Relaxed structures from a DFT study of Cu on Ge's site in Ge (Fd-3m)

They can include metastable forms and reference structures, such as a clean host or a free molecule. Learned potentials proposed many of the starting structures, and made any amorphous part.

A periodic cell (CuGe215, net moment 1 μB), relaxed in HSE06:
216
Lattice="-16.9712 0.0001 0 -0.0001 16.9732 0 0 0 -16.9735" pbc="T T T"
Ge -2.098 9.216 -16.408
Ge -16.288 12.001 -16.409
Ge -16.266 0.707 -16.267
Ge -10.602 0.713 -16.263
Ge -4.95 0.709 -16.265
Ge -13.436 3.534 -16.265
Ge -7.784 3.531 -16.263
Ge -2.12 3.536 -16.267
Ge -4.975 6.34 -16.26
Ge -16.258 6.366 -16.265
Ge -10.606 6.366 -16.265
Ge -13.437 9.188 -16.265
Ge -7.778 9.196 -16.267
Ge -10.607 12.021 -16.267
Ge -4.948 12.029 -16.266
Ge -13.411 14.877 -16.26
Ge -7.78 14.851 -16.265
Ge -2.128 14.85 -16.265
Ge -0.707 2.122 -14.851
Ge -3.536 4.948 -14.853
Ge -6.366 7.779 -14.853
Ge -0.733 7.808 -14.907
Ge -14.88 10.634 -14.909
Ge -9.193 10.608 -14.851
Ge -3.506 10.583 -14.908
Ge -12.02 13.438 -14.853
Ge -0.682 13.408 -14.908
Ge -14.849 16.268 -14.853
Ge -12.022 2.121 -14.85
Ge -6.363 2.123 -14.85
Ge -14.851 4.946 -14.849
Ge -9.192 4.952 -14.85
Ge -12.017 7.781 -14.849
Ge -6.368 13.436 -14.849
Ge -9.194 16.265 -14.85
Ge -3.535 16.27 -14.849
Ge -2.119 6.375 -13.456
Ge -16.274 9.204 -13.482
Ge -4.939 9.197 -13.457
Ge -13.447 12.02 -13.457
Ge -2.112 12.013 -13.482
Ge -16.267 14.841 -13.457
Ge -13.437 0.709 -13.432
Ge -7.777 0.705 -13.436
Ge -2.121 0.709 -13.434
Ge -16.265 3.534 -13.434
Ge -10.609 3.538 -13.436
Ge -4.949 3.534 -13.432
Ge -13.439 6.368 -13.44
Ge -7.781 6.366 -13.432
Ge -10.606 9.195 -13.434
Ge -7.78 12.022 -13.434
Ge -4.947 14.849 -13.44
Ge -10.605 14.85 -13.432
Ge -14.852 2.12 -12.017
Ge -9.193 2.122 -12.024
Ge -3.534 2.123 -12.017
Ge -12.024 4.953 -12.022
Ge -6.361 4.954 -12.021
Ge -0.707 4.958 -12.03
Ge -14.862 7.791 -12.045
Ge -9.191 7.781 -12.017
Ge -3.53 7.785 -12.036
Ge -12.029 10.608 -12.031
Ge -6.357 10.608 -12.031
Ge -0.707 10.608 -12.045
Ge -14.856 13.431 -12.036
Ge -9.194 13.435 -12.017
Ge -3.524 13.425 -12.045
Ge -12.025 16.263 -12.021
Ge -6.362 16.263 -12.022
Ge -0.707 16.258 -12.031
Ge -16.264 0.7 -10.607
Ge -10.608 0.707 -10.609
Ge -4.948 0.704 -10.606
Ge -13.438 3.54 -10.606
Ge -7.778 3.537 -10.609
Ge -2.121 3.543 -10.607
Ge -16.267 6.376 -10.617
Ge -10.611 6.367 -10.606
Ge -4.944 6.371 -10.611
Ge -13.447 9.197 -10.617
Ge -7.772 9.194 -10.607
Ge -2.117 9.198 -10.617
Ge -16.269 12.018 -10.617
Ge -10.614 12.022 -10.607
Ge -4.939 12.019 -10.618
Ge -13.442 14.846 -10.611
Ge -7.775 14.85 -10.606
Ge -2.118 14.841 -10.618
Ge -12.023 2.122 -9.194
Ge -6.363 2.122 -9.194
Ge -0.707 2.122 -9.194
Ge -14.854 4.96 -9.197
Ge -9.193 4.952 -9.194
Ge -3.531 4.96 -9.19
Ge -12.031 7.784 -9.197
Ge -6.355 7.784 -9.19
Ge -0.707 7.786 -9.194
Ge -14.857 10.608 -9.194
Ge -9.193 10.608 -9.194
Ge -3.529 10.608 -9.194
Ge -12.031 13.433 -9.19
Ge -6.355 13.433 -9.197
Ge -0.707 13.431 -9.194
Ge -14.854 16.257 -9.19
Ge -9.193 16.265 -9.194
Ge -3.531 16.257 -9.197
Ge -13.438 0.704 -7.782
Ge -7.778 0.707 -7.779
Ge -2.121 0.7 -7.781
Ge -16.264 3.543 -7.781
Ge -10.608 3.537 -7.779
Ge -4.948 3.54 -7.782
Ge -13.442 6.371 -7.776
Ge -7.775 6.367 -7.782
Ge -2.118 6.376 -7.77
Ge -16.269 9.199 -7.771
Ge -10.614 9.194 -7.78
Ge -4.939 9.197 -7.77
Ge -13.447 12.019 -7.77
Ge -7.772 12.022 -7.781
Ge -2.117 12.018 -7.771
Ge -16.268 14.841 -7.77
Ge -10.611 14.85 -7.782
Ge -4.944 14.846 -7.777
Ge -14.852 2.123 -6.371
Ge -9.193 2.122 -6.363
Ge -3.534 2.12 -6.371
Ge -12.025 4.954 -6.366
Ge -6.362 4.953 -6.365
Ge -0.707 4.958 -6.357
Ge -14.856 7.785 -6.352
Ge -9.194 7.781 -6.371
Ge -12.03 10.608 -6.357
Ge -6.357 10.608 -6.357
Ge -9.191 13.435 -6.371
Ge -3.53 13.431 -6.352
Ge -12.024 16.263 -6.365
Ge -6.361 16.263 -6.366
Ge -0.707 16.258 -6.357
Ge -3.524 7.791 -6.343
Ge -0.707 10.608 -6.343
Ge -14.862 13.425 -6.343
Ge -16.265 0.709 -4.954
Ge -10.609 0.705 -4.951
Ge -4.949 0.709 -4.955
Ge -13.437 3.534 -4.955
Ge -7.777 3.538 -4.951
Ge -2.121 3.534 -4.954
Ge -10.605 6.366 -4.955
Ge -7.78 9.195 -4.954
Ge -10.606 12.022 -4.954
Ge -7.781 14.851 -4.955
Ge -16.267 6.375 -4.931
Ge -4.947 6.368 -4.947
Ge -13.447 9.197 -4.93
Ge -2.112 9.204 -4.906
Ge -16.274 12.013 -4.906
Ge -4.939 12.02 -4.93
Ge -13.439 14.849 -4.947
Ge -2.119 14.842 -4.931
Ge -12.022 2.123 -3.538
Ge -6.363 2.121 -3.538
Ge -0.707 2.122 -3.537
Ge -14.849 4.948 -3.535
Ge -3.535 4.946 -3.539
Ge -9.194 4.952 -3.538
Ge -12.02 7.779 -3.535
Ge -6.368 7.781 -3.539
Ge -0.682 7.809 -3.48
Ge -14.88 10.583 -3.479
Ge -9.193 10.608 -3.537
Ge -3.506 10.634 -3.479
Ge -12.018 13.436 -3.539
Ge -6.366 13.438 -3.535
Ge -0.733 13.409 -3.48
Ge -14.851 16.27 -3.539
Ge -9.192 16.265 -3.538
Ge -3.537 16.268 -3.535
Ge -13.436 0.709 -2.122
Ge -7.784 0.713 -2.124
Ge -2.12 0.707 -2.12
Ge -16.266 3.536 -2.12
Ge -10.602 3.531 -2.124
Ge -4.95 3.535 -2.122
Ge -13.411 6.34 -2.127
Ge -7.78 6.366 -2.122
Ge -2.128 6.366 -2.122
Ge -10.607 9.196 -2.12
Ge -4.948 9.188 -2.122
Ge -13.437 12.029 -2.122
Ge -7.778 12.021 -2.12
Ge -16.258 14.851 -2.123
Ge -10.606 14.851 -2.122
Ge -4.975 14.877 -2.127
Ge -16.288 9.216 -1.979
Ge -2.097 12 -1.979
Ge -14.851 2.122 -0.707
Ge -9.193 2.122 -0.707
Ge -3.535 2.122 -0.707
Ge -12.008 4.938 -0.702
Ge -6.377 4.938 -0.712
Ge -0.707 4.955 -0.707
Ge -14.82 7.749 -0.716
Ge -3.566 7.749 -0.698
Ge -9.193 7.781 -0.707
Ge -12.026 10.608 -0.707
Ge -6.36 10.608 -0.707
Cu -0.708 10.608 -0.707
Ge -9.193 13.436 -0.707
Ge -14.82 13.468 -0.699
Ge -3.566 13.467 -0.716
Ge -12.009 16.279 -0.712
Ge -6.377 16.279 -0.702
Ge -0.707 16.261 -0.707

A periodic cell (CuGe215, charge -3), relaxed in HSE06:
216
Lattice="-16.9712 0.0001 0 -0.0001 16.9732 0 0 0 -16.9735" pbc="T T T"
Ge -2.028 9.287 -16.36
Ge -16.358 11.929 -16.358
Ge -16.269 0.696 -16.269
Ge -10.604 0.711 -16.267
Ge -4.947 0.702 -16.265
Ge -13.44 3.54 -16.265
Ge -7.783 3.532 -16.267
Ge -2.118 3.545 -16.269
Ge -16.268 6.404 -16.268
Ge -10.613 6.368 -16.265
Ge -4.952 6.363 -16.281
Ge -13.477 9.196 -16.269
Ge -7.769 9.197 -16.269
Ge -10.618 12.018 -16.269
Ge -4.911 12.019 -16.268
Ge -7.775 14.847 -16.265
Ge -2.119 14.81 -16.269
Ge -13.434 14.853 -16.281
Ge -12.025 2.122 -14.853
Ge -6.362 2.12 -14.853
Ge -0.708 2.121 -14.856
Ge -14.864 4.965 -14.865
Ge -9.195 4.953 -14.853
Ge -3.537 4.958 -14.851
Ge -12.038 7.792 -14.865
Ge -6.356 7.778 -14.851
Ge -0.765 7.804 -14.877
Ge -9.193 10.607 -14.856
Ge -3.511 10.551 -14.877
Ge -14.876 10.664 -14.876
Ge -12.031 13.437 -14.851
Ge -6.35 13.423 -14.865
Ge -0.652 13.411 -14.876
Ge -3.523 16.25 -14.865
Ge -14.85 16.257 -14.851
Ge -9.193 16.262 -14.853
Ge -16.268 9.196 -13.476
Ge -2.12 12.019 -13.476
Ge -13.44 0.705 -13.44
Ge -7.777 0.704 -13.439
Ge -2.122 0.702 -13.441
Ge -16.265 3.54 -13.441
Ge -10.61 3.538 -13.439
Ge -4.947 3.537 -13.441
Ge -13.442 6.37 -13.442
Ge -7.777 6.368 -13.441
Ge -2.107 6.363 -13.436
Ge -10.613 9.193 -13.441
Ge -4.952 9.209 -13.436
Ge -13.435 12.007 -13.435
Ge -7.775 12.022 -13.441
Ge -10.609 14.847 -13.44
Ge -4.945 14.845 -13.442
Ge -16.28 14.852 -13.435
Ge -14.852 2.122 -12.025
Ge -9.194 2.121 -12.024
Ge -3.535 2.12 -12.025
Ge -0.713 4.944 -12.017
Ge -12.027 4.955 -12.027
Ge -6.363 4.952 -12.024
Ge -14.864 7.792 -12.037
Ge -9.195 7.78 -12.025
Ge -3.537 7.778 -12.031
Ge -12.016 10.613 -12.017
Ge -6.37 10.603 -12.017
Ge -0.708 10.608 -12.047
Ge -14.85 13.437 -12.03
Ge -9.193 13.435 -12.025
Ge -3.523 13.423 -12.037
Ge -12.024 16.263 -12.025
Ge -6.36 16.26 -12.027
Ge -0.703 16.271 -12.017
Ge -16.266 0.71 -10.604
Ge -10.609 0.705 -10.609
Ge -4.949 0.704 -10.61
Ge -13.438 3.538 -10.61
Ge -7.778 3.537 -10.609
Ge -2.121 3.532 -10.604
Ge -16.265 6.368 -10.612
Ge -10.61 6.366 -10.61
Ge -4.947 6.368 -10.61
Ge -13.44 9.193 -10.612
Ge -7.783 9.194 -10.604
Ge -2.118 9.197 -10.618
Ge -16.269 12.018 -10.617
Ge -10.604 12.021 -10.604
Ge -4.947 12.022 -10.612
Ge -13.44 14.847 -10.609
Ge -7.777 14.849 -10.61
Ge -2.122 14.847 -10.612
Ge -12.024 2.121 -9.193
Ge -6.363 2.121 -9.193
Ge -0.708 2.121 -9.194
Ge -14.852 4.953 -9.194
Ge -9.194 4.952 -9.193
Ge -3.535 4.953 -9.192
Ge -12.025 7.78 -9.194
Ge -6.362 7.78 -9.192
Ge -0.708 7.783 -9.193
Ge -14.855 10.608 -9.193
Ge -9.193 10.607 -9.194
Ge -3.532 10.607 -9.193
Ge -12.025 13.435 -9.192
Ge -6.362 13.435 -9.194
Ge -0.708 13.432 -9.193
Ge -14.852 16.262 -9.192
Ge -9.194 16.263 -9.193
Ge -3.535 16.262 -9.194
Ge -13.438 0.704 -7.777
Ge -7.778 0.705 -7.777
Ge -2.121 0.711 -7.783
Ge -16.266 3.531 -7.783
Ge -10.609 3.537 -7.777
Ge -4.949 3.538 -7.777
Ge -13.44 6.368 -7.777
Ge -7.777 6.366 -7.777
Ge -2.122 6.368 -7.774
Ge -16.269 9.197 -7.769
Ge -10.604 9.194 -7.783
Ge -4.947 9.193 -7.774
Ge -13.441 12.022 -7.774
Ge -7.783 12.021 -7.783
Ge -2.119 12.018 -7.769
Ge -16.265 14.847 -7.774
Ge -10.61 14.849 -7.777
Ge -4.947 14.847 -7.777
Ge -14.852 2.12 -6.361
Ge -9.193 2.121 -6.362
Ge -3.535 2.122 -6.362
Ge -0.703 4.944 -6.37
Ge -12.024 4.952 -6.362
Ge -6.36 4.955 -6.36
Ge -14.85 7.778 -6.356
Ge -9.193 7.78 -6.362
Ge -12.016 10.602 -6.37
Ge -6.371 10.613 -6.37
Ge -9.195 13.435 -6.361
Ge -3.537 13.437 -6.356
Ge -12.027 16.26 -6.359
Ge -6.363 16.263 -6.362
Ge -0.713 16.271 -6.37
Ge -3.523 7.792 -6.349
Ge -0.708 10.607 -6.34
Ge -14.865 13.422 -6.348
Ge -16.28 6.363 -4.951
Ge -13.434 9.208 -4.952
Ge -4.952 12.007 -4.951
Ge -2.107 14.853 -4.952
Ge -16.265 0.701 -4.946
Ge -10.61 0.704 -4.948
Ge -4.947 0.705 -4.946
Ge -13.44 3.537 -4.946
Ge -7.777 3.538 -4.948
Ge -2.122 3.54 -4.946
Ge -10.609 6.368 -4.946
Ge -4.945 6.37 -4.944
Ge -7.775 9.193 -4.946
Ge -2.119 9.196 -4.909
Ge -16.268 12.019 -4.909
Ge -10.613 12.022 -4.946
Ge -13.443 14.845 -4.944
Ge -7.778 14.847 -4.946
Ge -12.025 2.12 -3.534
Ge -6.362 2.122 -3.534
Ge -0.708 2.121 -3.531
Ge -14.85 4.958 -3.536
Ge -9.193 4.953 -3.534
Ge -3.523 4.965 -3.522
Ge -12.031 7.778 -3.536
Ge -6.35 7.792 -3.522
Ge -0.652 7.803 -3.51
Ge -14.876 10.55 -3.51
Ge -9.194 10.608 -3.531
Ge -3.512 10.664 -3.51
Ge -12.038 13.422 -3.521
Ge -6.357 13.437 -3.536
Ge -0.766 13.411 -3.51
Ge -14.865 16.249 -3.521
Ge -9.195 16.262 -3.534
Ge -3.537 16.257 -3.536
Ge -13.44 0.701 -2.121
Ge -7.783 0.71 -2.12
Ge -2.118 0.696 -2.117
Ge -16.269 3.545 -2.117
Ge -10.604 3.531 -2.12
Ge -4.947 3.54 -2.121
Ge -13.435 6.363 -2.106
Ge -7.775 6.368 -2.121
Ge -2.12 6.404 -2.118
Ge -10.618 9.197 -2.117
Ge -4.911 9.196 -2.118
Ge -13.477 12.019 -2.118
Ge -7.77 12.018 -2.117
Ge -16.268 14.81 -2.118
Ge -10.613 14.847 -2.121
Ge -4.952 14.852 -2.106
Ge -16.358 9.286 -2.028
Ge -2.03 11.929 -2.028
Ge -14.876 7.804 -0.763
Ge -3.512 13.411 -0.763
Ge -14.855 2.121 -0.707
Ge -9.193 2.121 -0.706
Ge -3.532 2.121 -0.706
Ge -12.016 4.944 -0.712
Ge -6.37 4.945 -0.702
Ge -0.708 4.974 -0.707
Ge -9.193 7.783 -0.706
Ge -12.047 10.608 -0.707
Ge -6.341 10.608 -0.707
Cu -0.707 10.609 -0.708
Ge -9.194 13.432 -0.707
Ge -0.708 16.241 -0.707
Ge -12.016 16.271 -0.702
Ge -6.371 16.271 -0.712
Ge -3.511 7.804 -0.65
Ge -14.876 13.411 -0.649

A periodic cell (CuGe215, charge -2, net moment 1 μB), relaxed in HSE06:
216
Lattice="-16.9712 0.0001 0 -0.0001 16.9732 0 0 0 -16.9735" pbc="T T T"
Ge -2.075 9.24 -16.411
Ge -16.308 11.976 -16.412
Ge -16.266 0.703 -16.268
Ge -10.6 0.714 -16.265
Ge -4.948 0.707 -16.264
Ge -13.437 3.537 -16.264
Ge -7.785 3.53 -16.265
Ge -2.118 3.542 -16.268
Ge -4.971 6.344 -16.27
Ge -16.26 6.384 -16.266
Ge -10.607 6.367 -16.264
Ge -13.452 9.19 -16.266
Ge -7.773 9.197 -16.268
Ge -10.611 12.021 -16.268
Ge -4.932 12.027 -16.266
Ge -2.125 14.834 -16.267
Ge -13.414 14.873 -16.27
Ge -7.777 14.85 -16.264
Ge -12.023 2.122 -14.85
Ge -6.362 2.122 -14.85
Ge -0.707 2.122 -14.852
Ge -14.857 4.955 -14.856
Ge -9.192 4.953 -14.85
Ge -3.537 4.953 -14.85
Ge -12.024 7.788 -14.855
Ge -6.362 7.778 -14.85
Ge -0.753 7.811 -14.905
Ge -9.192 10.609 -14.852
Ge -3.504 10.563 -14.905
Ge -14.88 10.654 -14.905
Ge -12.023 13.439 -14.85
Ge -6.36 13.43 -14.856
Ge -0.661 13.405 -14.906
Ge -14.848 16.264 -14.85
Ge -9.193 16.264 -14.85
Ge -3.527 16.262 -14.856
Ge -2.108 6.374 -13.452
Ge -16.273 9.204 -13.491
Ge -4.941 9.207 -13.452
Ge -13.443 12.011 -13.452
Ge -2.112 12.013 -13.491
Ge -16.276 14.843 -13.453
Ge -13.438 0.708 -13.435
Ge -7.775 0.705 -13.437
Ge -2.121 0.707 -13.435
Ge -16.263 3.537 -13.435
Ge -10.609 3.539 -13.437
Ge -4.946 3.536 -13.435
Ge -13.44 6.37 -13.441
Ge -7.778 6.368 -13.435
Ge -10.607 9.194 -13.435
Ge -7.777 12.023 -13.435
Ge -10.606 14.849 -13.435
Ge -4.945 14.848 -13.441
Ge -0.707 10.609 -12.051
Ge -14.851 2.121 -12.018
Ge -9.192 2.122 -12.024
Ge -3.533 2.123 -12.018
Ge -12.025 4.955 -12.024
Ge -6.36 4.954 -12.021
Ge -0.711 4.954 -12.025
Ge -14.866 7.797 -12.048
Ge -9.191 7.782 -12.018
Ge -3.532 7.783 -12.036
Ge -12.024 10.613 -12.025
Ge -6.36 10.605 -12.025
Ge -14.853 13.434 -12.037
Ge -9.193 13.436 -12.018
Ge -3.518 13.421 -12.048
Ge -12.024 16.263 -12.022
Ge -6.359 16.262 -12.024
Ge -0.702 16.263 -12.026
Ge -16.265 0.704 -10.605
Ge -10.608 0.707 -10.609
Ge -4.947 0.704 -10.607
Ge -13.437 3.54 -10.606
Ge -7.777 3.538 -10.609
Ge -2.119 3.54 -10.604
Ge -16.265 6.376 -10.617
Ge -10.61 6.368 -10.606
Ge -4.943 6.372 -10.612
Ge -13.445 9.196 -10.617
Ge -7.774 9.196 -10.604
Ge -2.116 9.199 -10.62
Ge -16.269 12.018 -10.62
Ge -10.61 12.022 -10.605
Ge -4.939 12.021 -10.617
Ge -13.442 14.845 -10.612
Ge -7.774 14.85 -10.607
Ge -2.119 14.842 -10.617
Ge -12.022 2.122 -9.193
Ge -6.362 2.122 -9.193
Ge -0.707 2.122 -9.193
Ge -14.853 4.96 -9.197
Ge -9.192 4.953 -9.193
Ge -3.531 4.96 -9.19
Ge -12.03 7.784 -9.197
Ge -6.355 7.784 -9.19
Ge -0.707 7.787 -9.193
Ge -14.857 10.609 -9.193
Ge -9.192 10.609 -9.193
Ge -3.528 10.609 -9.193
Ge -12.03 13.434 -9.19
Ge -6.355 13.434 -9.197
Ge -0.707 13.43 -9.193
Ge -14.853 16.258 -9.19
Ge -9.192 16.265 -9.193
Ge -3.531 16.258 -9.197
Ge -13.437 0.704 -7.78
Ge -7.777 0.707 -7.778
Ge -2.119 0.704 -7.782
Ge -16.265 3.541 -7.782
Ge -10.608 3.538 -7.778
Ge -4.947 3.54 -7.78
Ge -13.442 6.372 -7.775
Ge -7.774 6.368 -7.78
Ge -2.119 6.376 -7.769
Ge -16.269 9.2 -7.767
Ge -10.61 9.196 -7.782
Ge -4.939 9.196 -7.769
Ge -13.445 12.021 -7.77
Ge -7.774 12.022 -7.782
Ge -2.116 12.018 -7.767
Ge -16.266 14.842 -7.769
Ge -10.61 14.85 -7.78
Ge -4.943 14.845 -7.775
Ge -14.851 2.123 -6.368
Ge -9.192 2.122 -6.363
Ge -3.533 2.121 -6.368
Ge -12.024 4.954 -6.365
Ge -6.359 4.955 -6.362
Ge -0.702 4.955 -6.361
Ge -14.853 7.784 -6.35
Ge -9.193 7.782 -6.368
Ge -12.024 10.605 -6.362
Ge -6.36 10.613 -6.362
Ge -9.192 13.436 -6.369
Ge -3.532 13.434 -6.35
Ge -12.025 16.262 -6.363
Ge -6.361 16.263 -6.365
Ge -0.711 16.263 -6.362
Ge -3.518 7.797 -6.339
Ge -0.707 10.609 -6.336
Ge -14.866 13.421 -6.339
Ge -16.263 0.707 -4.952
Ge -4.946 0.708 -4.952
Ge -13.438 3.537 -4.952
Ge -2.121 3.537 -4.952
Ge -10.606 6.369 -4.952
Ge -7.777 9.194 -4.952
Ge -10.607 12.023 -4.952
Ge -7.778 14.849 -4.952
Ge -10.609 0.705 -4.95
Ge -7.776 3.539 -4.95
Ge -16.276 6.375 -4.934
Ge -4.945 6.37 -4.945
Ge -13.443 9.207 -4.935
Ge -2.112 9.204 -4.896
Ge -16.273 12.014 -4.896
Ge -4.941 12.011 -4.935
Ge -13.44 14.848 -4.946
Ge -2.109 14.844 -4.935
Ge -12.023 2.123 -3.536
Ge -6.362 2.122 -3.536
Ge -0.707 2.122 -3.535
Ge -14.848 4.954 -3.536
Ge -9.193 4.953 -3.536
Ge -3.527 4.955 -3.531
Ge -12.023 7.779 -3.536
Ge -6.36 7.788 -3.531
Ge -0.661 7.812 -3.48
Ge -14.88 10.564 -3.482
Ge -9.192 10.609 -3.535
Ge -3.504 10.655 -3.482
Ge -12.024 13.43 -3.531
Ge -6.362 13.439 -3.537
Ge -0.753 13.407 -3.482
Ge -14.857 16.263 -3.531
Ge -9.192 16.265 -3.537
Ge -3.537 16.264 -3.537
Ge -13.437 0.707 -2.122
Ge -7.784 0.714 -2.122
Ge -2.118 0.703 -2.119
Ge -16.266 3.542 -2.119
Ge -10.6 3.53 -2.122
Ge -4.948 3.537 -2.122
Ge -13.414 6.345 -2.117
Ge -7.777 6.367 -2.122
Ge -2.125 6.384 -2.12
Ge -10.611 9.197 -2.119
Ge -4.932 9.19 -2.12
Ge -13.452 12.028 -2.121
Ge -7.773 12.02 -2.119
Ge -16.26 14.834 -2.121
Ge -10.607 14.851 -2.122
Ge -4.971 14.873 -2.117
Ge -16.308 9.241 -1.975
Ge -2.075 11.977 -1.976
Ge -14.852 2.122 -0.707
Ge -9.192 2.122 -0.707
Ge -3.533 2.122 -0.707
Ge -12.007 4.937 -0.707
Ge -6.378 4.937 -0.706
Ge -0.707 4.965 -0.706
Ge -14.832 7.762 -0.737
Ge -9.192 7.782 -0.707
Ge -3.553 7.762 -0.675
Ge -12.034 10.609 -0.707
Ge -6.35 10.609 -0.707
Cu -0.707 10.609 -0.707
Ge -9.192 13.435 -0.707
Ge -14.831 13.455 -0.676
Ge -3.553 13.455 -0.738
Ge -12.007 16.28 -0.707
Ge -6.378 16.28 -0.707
Ge -0.707 16.252 -0.707
